Relaxed structures: Mn4VFeGe2N2

In Mn4VFeGe2N2, every Ge atom was replaced by Si, Ti or Sn. Each began in the structure of Mn4VFeGe2N2, and the atoms and the lattice relaxed within its symmetry.

Mn4VFeGe2N2 (I422), spin-polarized, relaxed in PBEsol (GPAW) (doubtful):
{"group": "I422", "cell": {"a": 5.223, "c": 7.808}, "sites": [["Fe", "2b", 0, 0, 0.5], ["Ge", "4c", 0, 0.5, 0], ["Mn", "8j", 0.1972, 0.3028, 0.25], ["N", "4e", 0, 0, 0.2537], ["V", "2a", 0, 0, 0]]}

Mn4VFeSn2N2 (I4/mmm), held on the lattice of Mn4VFeGe2N2, spin-polarized, relaxed in PBEsol (GPAW) (doubtful):
{"group": "I4/mmm", "cell": {"a": 5.223, "c": 7.808}, "sites": [["Fe", "2b", 0, 0, 0.5], ["Mn", "8f", 0.25, 0.25, 0.25], ["N", "4e", 0, 0, 0.2536], ["Sn", "4c", 0, 0.5, 0], ["V", "2a", 0, 0, 0]]}
